Relaxed structures from a DFT study of F on O's site in amorphous In-Ga-Zn oxide (In:Ga:Zn = 3:1:2)

They can include metastable forms and reference structures, such as a clean host or a free molecule. Learned potentials proposed many of the starting structures, and made any amorphous part.

A periodic cell (FGa12In36O95Zn24, charge +1), relaxed in r2SCAN:
168
Lattice="13.0442 0 0 0 13.0442 0 0 0 13.0442" pbc="T T T"
O 11.829 9.953 0.064
O 3.369 0.07 0.16
O 5.927 1.52 0.236
O 8.957 9.726 0.246
In 2.224 11.352 0.535
O 8.953 1.726 0.646
O 1.214 7.965 0.732
In 7.56 0.236 0.784
Ga 12.196 1.441 0.827
O 0.933 1.714 0.925
O 9.628 4.285 1.02
O 8.273 6.97 1.021
In 10.381 11.205 0.983
O 6.354 4.477 1.263
O 3.654 5.622 1.271
O 11.739 12.772 1.255
Ga 7.955 8.696 1.395
O 6.107 9 1.438
O 3.511 2.435 1.544
O 4.193 11.255 1.605
Zn 5.279 7.022 1.668
In 10.075 6.161 1.841
In 12.801 9.063 1.815
In 4.557 0.516 1.881
Ga 9.523 2.77 2.065
Zn 4.474 4.036 2.114
In 2.219 6.905 2.219
F 8.813 12.057 2.207
O 11.359 2.366 2.297
O 1.157 10.997 2.314
O 11.191 7.801 2.55
O 6.468 0.171 2.664
In 1.925 1.895 2.81
O 11.325 10.434 2.753
O 3.849 8.035 2.879
In 4.685 9.901 3.018
O 8.453 9.241 3.085
In 12.464 12.126 3.117
O 11.517 5.214 3.268
O 8.315 2.827 3.393
O 0.922 3.603 3.398
In 7.207 4.714 3.354
Ga 12.123 3.537 3.528
O 5.919 6.513 3.494
O 0.824 8.059 3.474
O 5.503 3.421 3.652
O 8.728 6.15 3.664
O 0.797 0.447 3.837
O 3.467 0.603 3.78
O 2.78 5.665 3.88
Zn 2.299 12.024 3.889
Zn 10.295 9.242 3.956
In 7.816 11.356 3.968
In 6.775 1.632 4.224
In 12.269 6.882 4.23
In 7.167 8.004 4.277
O 6.22 10.133 4.353
O 3.347 10.491 4.519
Zn 1.813 9.232 4.717
Ga 1.746 4.489 4.813
O 11.374 12.747 4.764
In 4.112 6.945 4.894
O 7.851 0.023 5.12
O 11.973 2.996 5.289
O 9.257 10.497 5.294
Zn 4.83 3.9 5.411
O 11.472 8.455 5.364
O 2.898 3.277 5.549
O 7.462 4.447 5.64
Zn 8.888 5.793 5.604
In 12.632 1.082 5.689
O 0.428 5.542 5.694
O 0.926 10.771 5.688
O 5.449 8.23 5.908
O 5.567 2.051 5.977
O 2.61 8.008 5.955
In 3.489 1.3 6.082
O 8.073 7.653 6.069
In 4.588 10.162 6.284
O 4.823 5.557 6.43
In 10.309 12.093 6.377
O 1.412 0.648 6.552
Zn 12.067 4.424 6.614
Zn 12.618 9.687 6.585
O 10.516 5.726 6.694
O 3.636 12.153 6.72
Zn 1.277 6.98 6.884
Ga 1.75 11.883 6.906
Zn 7.31 12.598 6.927
In 8.228 9.627 7.003
Zn 11.007 7.574 7.128
In 7.125 3.171 7.239
O 6.378 10.951 7.164
O 11.183 0.787 7.32
In 6.362 6.974 7.42
O 7.746 1.205 7.732
O 12.866 8.052 7.653
O 11.83 11.119 7.666
O 9.028 11.483 7.899
Zn 10.234 2.237 7.956
O 9.795 8.664 8.108
Zn 3.976 5.327 8.161
O 3.643 1.506 8.269
O 8.096 6.08 8.34
O 8.926 3.526 8.361
O 11.538 3.862 8.407
Ga 9.895 5.109 8.41
O 2.259 6.41 8.433
O 4.032 9.743 8.366
O 7.141 8.682 8.632
Zn 3.787 12.699 8.62
O 1.562 11.831 8.741
O 6.011 4.05 8.793
Zn 12.572 12.633 8.777
Zn 3.311 8.009 8.884
O 4.989 6.888 9.128
O 3.068 3.98 9.204
In 5.875 10.357 9.244
In 10.464 10.391 9.175
O 0.066 1.309 9.354
In 1.957 2.081 9.447
Ga 8.664 7.656 9.455
Zn 0.091 8.111 9.572
In 7.764 0.7 9.693
O 10.269 6.47 9.663
Zn 7.295 5.005 9.897
In 4.715 2.932 9.976
O 7.284 11.778 9.992
In 1.672 5.319 10.182
O 1.881 8.732 10.176
O 4.317 11.804 10.212
In 12.137 2.858 10.304
In 2.472 10.707 10.329
O 11.877 9.334 10.433
O 11.315 12.067 10.409
O 6.071 1.459 10.519
O 12.991 6.417 10.546
O 9.444 1.53 10.555
O 9.146 9.296 10.593
O 0.975 3.467 10.823
Zn 5.867 7.533 10.787
O 7.659 6.723 10.856
O 3.281 1.639 11.06
Ga 11.33 5.943 11.115
O 10.861 4.186 11.18
O 6.104 9.461 11.227
Ga 10.447 0.262 11.465
Zn 12.583 10.843 11.47
O 2.823 6.362 11.556
In 7.916 10.698 11.632
In 4.884 0.223 11.693
O 7.573 4.049 11.764
O 1.203 11.607 11.772
O 4.764 3.97 11.903
In 10.536 8.652 12.04
Zn 2.092 8.1 12.062
O 11.475 1.655 12.179
In 9.427 3.157 12.189
O 3.193 9.824 12.37
Ga 4.132 5.586 12.509
O 9.263 12.274 12.479
Zn 7.403 5.941 12.718
O 5.52 6.81 12.67
O 10.838 6.764 12.684
Zn 2.468 1.869 12.801
O 6.386 11.857 12.755
Ga 6.217 3.31 12.877
In 5.133 10.114 12.975

A periodic cell (FGa12In36O95Zn24, charge +1), relaxed in HSE06:
168
Lattice="13.0442 0 0 0 13.0442 0 0 0 13.0442" pbc="T T T"
O 11.807 9.949 0.074
O 3.374 0.064 0.16
O 5.922 1.537 0.193
O 8.946 9.725 0.246
In 2.246 11.344 0.542
O 8.937 1.73 0.647
O 1.223 7.977 0.744
In 7.535 0.257 0.78
Ga 12.174 1.435 0.831
O 0.91 1.707 0.922
O 9.634 4.282 1.023
O 8.287 6.973 1.024
In 10.364 11.199 0.99
O 6.342 4.473 1.275
O 3.662 5.647 1.273
O 11.704 12.773 1.273
Ga 7.958 8.694 1.403
O 6.111 9.004 1.431
O 3.489 2.442 1.541
O 4.204 11.249 1.605
Zn 5.289 7.022 1.674
In 12.784 9.038 1.803
In 4.539 0.539 1.869
In 10.061 6.146 1.868
Ga 9.509 2.77 2.066
Zn 4.466 4.038 2.114
In 2.234 6.925 2.224
F 8.758 12.017 2.197
O 11.345 2.374 2.295
O 1.172 11.02 2.31
O 11.195 7.779 2.547
O 6.437 0.242 2.629
O 11.331 10.419 2.739
In 1.902 1.881 2.794
O 3.856 8.043 2.893
In 4.686 9.902 3.015
O 8.454 9.212 3.1
In 12.463 12.111 3.103
O 11.541 5.214 3.268
O 8.297 2.824 3.386
O 0.924 3.58 3.412
In 7.195 4.707 3.364
Ga 12.124 3.532 3.525
O 5.93 6.525 3.504
O 0.822 8.061 3.462
O 3.436 0.604 3.738
O 5.495 3.434 3.659
O 8.73 6.106 3.664
O 0.766 0.45 3.816
O 2.776 5.672 3.875
Zn 2.308 12.019 3.861
Zn 10.309 9.224 3.956
In 7.844 11.33 3.994
In 6.755 1.641 4.213
In 12.288 6.879 4.219
In 7.145 8.018 4.291
O 6.228 10.136 4.329
O 3.368 10.491 4.526
Zn 1.835 9.223 4.722
Ga 1.754 4.486 4.805
O 11.397 12.693 4.775
In 4.111 6.943 4.902
O 7.807 0.016 5.083
O 11.965 2.972 5.279
O 9.271 10.488 5.306
Zn 4.833 3.903 5.425
O 11.488 8.43 5.362
O 2.898 3.286 5.567
O 7.451 4.414 5.645
Zn 8.86 5.78 5.613
In 12.632 1.065 5.658
O 0.428 5.526 5.688
O 0.949 10.741 5.716
O 2.593 7.966 5.943
O 5.438 8.243 5.9
O 5.554 2.045 5.972
In 3.476 1.317 6.107
O 8.059 7.664 6.066
In 4.622 10.191 6.277
O 4.831 5.574 6.436
In 10.361 12.052 6.398
O 1.407 0.627 6.515
Zn 12.054 4.411 6.597
Zn 12.641 9.668 6.607
O 10.506 5.715 6.693
O 3.649 12.172 6.711
Zn 1.27 6.955 6.897
Ga 1.769 11.88 6.899
Zn 7.334 12.603 6.905
In 8.247 9.624 7.017
Zn 11.01 7.561 7.125
In 7.121 3.157 7.246
O 6.41 10.947 7.154
O 11.204 0.772 7.305
In 6.355 7.005 7.423
O 7.738 1.2 7.74
O 12.865 8.035 7.667
O 11.852 11.104 7.693
Zn 10.254 2.239 7.924
O 9.063 11.463 7.893
O 9.804 8.657 8.117
Zn 3.983 5.345 8.174
O 3.596 1.514 8.275
O 8.928 3.517 8.334
O 8.084 6.084 8.325
O 4.075 9.752 8.338
O 11.532 3.841 8.402
Ga 9.889 5.095 8.398
O 2.266 6.421 8.45
O 7.152 8.691 8.632
Zn 3.73 12.704 8.631
O 1.608 11.844 8.74
O 6.016 4.027 8.801
Zn 12.563 12.661 8.78
Zn 3.321 8.033 8.871
O 4.999 6.908 9.124
O 3.079 3.998 9.226
In 5.889 10.371 9.237
In 10.476 10.38 9.186
O 0.075 1.329 9.373
Ga 8.668 7.648 9.443
In 1.955 2.113 9.468
Zn 0.101 8.118 9.588
In 7.742 0.706 9.695
O 10.255 6.441 9.658
Zn 7.291 5.011 9.886
In 4.709 2.943 9.99
O 7.3 11.777 9.983
In 1.682 5.341 10.193
O 1.9 8.756 10.178
O 4.306 11.806 10.219
In 12.143 2.871 10.311
O 11.876 9.338 10.445
In 2.471 10.722 10.354
O 11.308 12.074 10.414
O 6.028 1.435 10.472
O 12.986 6.41 10.534
O 9.401 1.519 10.587
O 9.153 9.305 10.596
O 0.968 3.498 10.808
O 7.662 6.727 10.841
Zn 5.884 7.557 10.788
O 3.27 1.655 11.07
Ga 11.327 5.939 11.109
O 10.867 4.177 11.194
O 6.109 9.486 11.225
Ga 10.429 0.262 11.471
Zn 12.562 10.856 11.491
O 2.821 6.364 11.576
In 7.922 10.708 11.628
In 4.869 0.233 11.686
O 7.583 4.055 11.774
O 1.204 11.574 11.798
O 4.775 3.989 11.901
In 10.528 8.657 12.039
Zn 2.118 8.114 12.072
O 11.465 1.647 12.18
In 9.426 3.158 12.195
O 3.219 9.832 12.384
Ga 4.142 5.598 12.515
O 9.264 12.264 12.489
Zn 7.421 5.959 12.704
O 5.533 6.81 12.663
O 10.836 6.777 12.66
O 6.388 11.874 12.741
Zn 2.461 1.87 12.813
Ga 6.22 3.329 12.879
In 5.155 10.133 12.978

A periodic cell (FGa12In36O95Zn24, charge -1), relaxed in r2SCAN:
168
Lattice="13.0442 0 0 0 13.0442 0 0 0 13.0442" pbc="T T T"
O 3.311 0.032 0.177
O 5.783 1.448 0.243
O 8.87 9.713 0.229
O 11.644 10.042 0.19
O 8.284 2.164 0.397
In 2.233 11.299 0.574
O 1.209 7.995 0.721
In 7.542 0.235 0.81
Ga 12.145 1.384 0.867
O 0.881 1.704 0.914
O 8.301 6.893 0.988
O 9.742 4.208 1.059
O 11.765 12.675 1.221
O 6.373 4.446 1.285
O 3.695 5.641 1.289
In 10.101 11.284 1.315
Ga 7.967 8.614 1.389
O 6.121 8.944 1.447
O 3.45 2.438 1.546
O 4.21 11.222 1.621
Zn 5.285 7.015 1.686
In 12.746 9.057 1.799
In 4.53 0.52 1.876
In 10.065 6.097 1.9
Ga 9.397 2.607 2.004
Zn 4.509 3.988 2.063
F 9.265 0.642 2.162
In 2.239 6.944 2.21
O 11.314 2.33 2.287
O 1.208 11.017 2.376
O 11.227 7.735 2.541
O 6.434 0.198 2.662
In 1.882 1.886 2.806
O 3.857 8.079 2.9
O 11.398 10.382 2.876
O 8.566 9.001 3.069
In 4.793 9.926 3.061
In 12.482 12.118 3.119
O 11.529 5.194 3.309
O 8.287 2.878 3.408
O 0.889 3.59 3.41
In 7.185 4.711 3.357
Ga 12.074 3.494 3.502
O 5.917 6.52 3.517
O 0.838 8.077 3.461
O 5.474 3.412 3.659
O 8.74 6.086 3.672
In 8.06 11.416 3.658
O 3.447 0.61 3.791
O 0.779 0.46 3.861
O 2.739 5.693 3.883
Zn 2.322 12.016 3.874
Zn 10.314 9.187 4.014
In 6.809 1.615 4.222
In 12.316 6.864 4.225
In 7.157 8.047 4.284
O 6.411 10.187 4.28
O 3.399 10.497 4.53
Zn 1.843 9.243 4.697
Ga 1.731 4.486 4.806
O 11.392 12.727 4.783
In 4.102 6.959 4.89
O 7.904 13.032 5.056
O 11.938 2.973 5.273
O 9.278 10.477 5.276
Zn 4.832 3.908 5.409
O 11.51 8.404 5.395
O 2.891 3.294 5.57
Zn 8.873 5.787 5.603
In 12.603 1.08 5.714
O 7.427 4.46 5.675
O 0.423 5.526 5.718
O 0.945 10.756 5.704
O 5.44 8.279 5.873
O 5.57 2.039 5.985
O 2.591 8.005 5.961
In 3.477 1.307 6.083
O 8.061 7.647 6.069
In 4.593 10.202 6.298
O 4.818 5.579 6.422
In 10.293 12.081 6.366
O 1.384 0.655 6.582
Zn 12.023 4.391 6.584
Zn 12.625 9.676 6.589
O 10.505 5.715 6.693
O 3.614 12.171 6.726
Zn 7.32 12.608 6.824
Zn 1.268 6.97 6.902
Ga 1.732 11.891 6.92
In 8.224 9.658 6.963
Zn 11.021 7.552 7.163
O 6.36 10.998 7.176
In 7.096 3.166 7.251
O 11.165 0.773 7.365
In 6.368 6.996 7.392
O 7.806 1.206 7.695
O 12.877 8.058 7.694
O 11.836 11.108 7.68
O 9.031 11.486 7.907
Zn 10.093 2.127 8.099
O 9.797 8.683 8.091
Zn 4.036 5.297 8.184
O 3.62 1.505 8.267
O 8.099 6.102 8.321
O 4.033 9.745 8.346
O 8.864 3.551 8.433
O 11.495 3.821 8.377
Ga 9.888 5.094 8.401
O 2.293 6.387 8.419
O 7.14 8.713 8.589
Zn 3.745 12.702 8.638
O 5.976 4.066 8.795
Zn 3.317 8.011 8.84
O 1.563 11.824 8.759
Zn 12.533 12.64 8.785
O 5 6.905 9.106
In 5.865 10.363 9.239
In 10.472 10.391 9.193
O 3.121 3.986 9.271
O 0.092 1.266 9.441
Ga 8.669 7.69 9.423
In 1.978 2.097 9.466
O 10.295 6.486 9.611
Zn 0.093 8.178 9.611
In 7.765 0.669 9.66
Zn 7.336 5.01 9.859
O 7.265 11.771 9.992
In 4.76 2.967 10.094
In 12.121 2.86 10.237
In 1.701 5.341 10.181
O 1.92 8.712 10.175
O 4.279 11.8 10.225
O 9.54 1.507 10.352
In 2.433 10.705 10.371
O 6.088 1.432 10.514
O 13.037 6.461 10.545
O 11.875 9.36 10.506
O 11.296 12.073 10.456
O 9.139 9.335 10.58
O 0.949 3.495 10.768
O 7.675 6.79 10.813
Zn 5.866 7.541 10.768
O 3.281 1.647 11.09
O 10.933 4.242 11.132
Ga 11.36 6.018 11.077
O 6.079 9.461 11.211
Ga 10.389 0.273 11.465
O 2.863 6.308 11.601
In 7.891 10.717 11.645
Zn 12.468 10.897 11.642
In 4.872 0.205 11.714
O 7.624 4.153 11.69
O 1.165 11.535 11.834
O 4.908 3.923 11.997
Zn 2.133 8.066 12.062
In 10.476 8.706 12.102
In 9.497 3.294 12.172
O 11.288 1.704 12.282
O 3.203 9.793 12.385
Ga 4.209 5.531 12.53
O 9.167 12.372 12.52
Zn 7.417 5.959 12.645
O 10.837 6.792 12.646
O 5.545 6.812 12.653
O 6.345 11.836 12.748
Zn 2.451 1.832 12.828
Ga 6.472 3.192 12.958
In 5.145 10.081 12.996

A periodic cell (FGa12In36O95Zn24, charge -1), relaxed in HSE06:
168
Lattice="13.0442 0 0 0 13.0442 0 0 0 13.0442" pbc="T T T"
O 3.32 0.026 0.171
O 5.788 1.471 0.197
O 8.857 9.717 0.222
O 11.622 10.026 0.201
O 8.287 2.191 0.404
In 2.26 11.291 0.583
O 1.216 7.996 0.732
In 7.53 0.263 0.783
Ga 12.108 1.372 0.872
O 0.846 1.697 0.902
O 8.323 6.901 0.987
O 9.745 4.218 1.116
O 11.735 12.667 1.243
O 6.36 4.443 1.311
O 3.704 5.665 1.289
In 10.082 11.272 1.345
Ga 7.975 8.618 1.396
O 6.128 8.946 1.437
O 3.427 2.442 1.536
O 4.227 11.218 1.617
Zn 5.299 7.016 1.694
In 4.522 0.546 1.849
In 12.718 9.005 1.779
Ga 9.379 2.605 2.038
In 10.033 6.091 1.974
Zn 4.494 3.99 2.063
F 9.239 0.658 2.158
In 2.254 6.96 2.219
O 11.3 2.336 2.29
O 1.249 11.061 2.38
O 11.233 7.703 2.547
O 6.412 0.254 2.612
In 1.856 1.874 2.782
O 3.863 8.088 2.911
O 11.438 10.352 2.871
O 8.582 8.945 3.08
In 4.799 9.927 3.055
In 12.498 12.095 3.108
O 11.539 5.193 3.34
O 8.254 2.874 3.423
O 0.896 3.581 3.405
In 7.159 4.703 3.379
O 0.837 8.071 3.45
Ga 12.082 3.491 3.497
O 5.925 6.536 3.532
O 3.427 0.621 3.744
O 5.453 3.418 3.669
O 8.724 6.04 3.693
In 8.095 11.418 3.653
O 0.746 0.477 3.84
Zn 2.355 12.019 3.843
O 2.742 5.697 3.88
Zn 10.328 9.19 4.023
In 6.768 1.618 4.208
In 12.335 6.861 4.228
O 6.432 10.189 4.236
In 7.141 8.069 4.293
O 3.426 10.497 4.536
Zn 1.864 9.236 4.696
Ga 1.736 4.483 4.795
O 11.418 12.668 4.794
In 4.103 6.961 4.896
O 7.835 13.029 5.008
O 11.945 2.947 5.257
O 9.284 10.482 5.285
Zn 4.827 3.909 5.428
O 11.522 8.382 5.399
O 2.883 3.299 5.583
Zn 8.831 5.78 5.631
In 12.595 1.06 5.688
O 7.402 4.433 5.689
O 0.424 5.507 5.716
O 0.966 10.722 5.731
O 2.575 7.968 5.944
O 5.43 8.298 5.866
O 5.549 2.033 5.988
In 3.454 1.322 6.107
O 8.043 7.665 6.066
In 4.62 10.232 6.292
O 4.823 5.598 6.428
In 10.355 12.03 6.392
O 1.37 0.631 6.547
Zn 11.998 4.367 6.56
Zn 12.65 9.649 6.61
O 10.492 5.7 6.688
O 3.618 12.189 6.712
Zn 7.346 12.609 6.791
Zn 1.269 6.942 6.911
Ga 1.742 11.884 6.915
In 8.242 9.66 6.972
Zn 11.024 7.534 7.166
O 6.386 10.998 7.167
In 7.086 3.154 7.261
O 11.18 0.752 7.359
In 6.359 7.028 7.393
O 7.821 1.203 7.689
O 12.879 8.035 7.706
O 11.859 11.086 7.71
O 9.064 11.468 7.903
Zn 10.044 2.065 8.143
O 9.806 8.678 8.096
Zn 4.052 5.316 8.202
O 3.56 1.505 8.267
O 8.087 6.111 8.296
O 4.068 9.759 8.319
O 8.839 3.554 8.445
O 11.47 3.796 8.363
Ga 9.886 5.069 8.384
O 2.306 6.398 8.434
O 7.15 8.724 8.585
Zn 3.691 12.7 8.644
O 5.979 4.048 8.807
Zn 3.325 8.036 8.832
O 1.602 11.829 8.758
Zn 12.509 12.673 8.79
O 5.009 6.933 9.099
In 5.873 10.367 9.231
In 10.485 10.378 9.207
O 3.139 4.002 9.296
Ga 8.674 7.679 9.4
O 0.101 1.283 9.469
In 1.98 2.127 9.489
In 7.735 0.654 9.647
O 10.288 6.457 9.59
Zn 0.106 8.186 9.623
Zn 7.367 4.992 9.843
O 7.268 11.761 9.982
In 4.762 2.986 10.122
In 12.123 2.889 10.204
In 1.719 5.363 10.189
O 1.938 8.738 10.18
O 4.262 11.803 10.232
O 9.545 1.439 10.262
In 2.426 10.722 10.396
O 6.045 1.402 10.452
O 13.042 6.455 10.525
O 11.875 9.36 10.515
O 11.296 12.068 10.475
O 9.142 9.347 10.579
O 0.936 3.53 10.734
O 7.685 6.789 10.786
Zn 5.888 7.559 10.763
O 3.275 1.669 11.1
O 10.95 4.239 11.146
Ga 11.365 6.023 11.054
O 6.083 9.48 11.207
Ga 10.363 0.274 11.453
O 2.869 6.311 11.617
In 7.893 10.726 11.642
In 4.861 0.213 11.701
O 7.66 4.168 11.709
Zn 12.453 10.898 11.666
O 1.166 11.501 11.866
O 4.937 3.95 11.998
Zn 2.157 8.078 12.072
In 10.461 8.711 12.097
In 9.531 3.353 12.246
O 11.227 1.704 12.3
O 3.228 9.797 12.401
Ga 4.226 5.548 12.536
O 9.142 12.385 12.515
Zn 7.444 5.996 12.622
O 5.564 6.816 12.645
O 10.835 6.808 12.601
O 6.343 11.852 12.734
Zn 2.433 1.824 12.836
Ga 6.493 3.219 12.97
In 5.165 10.095 12.997
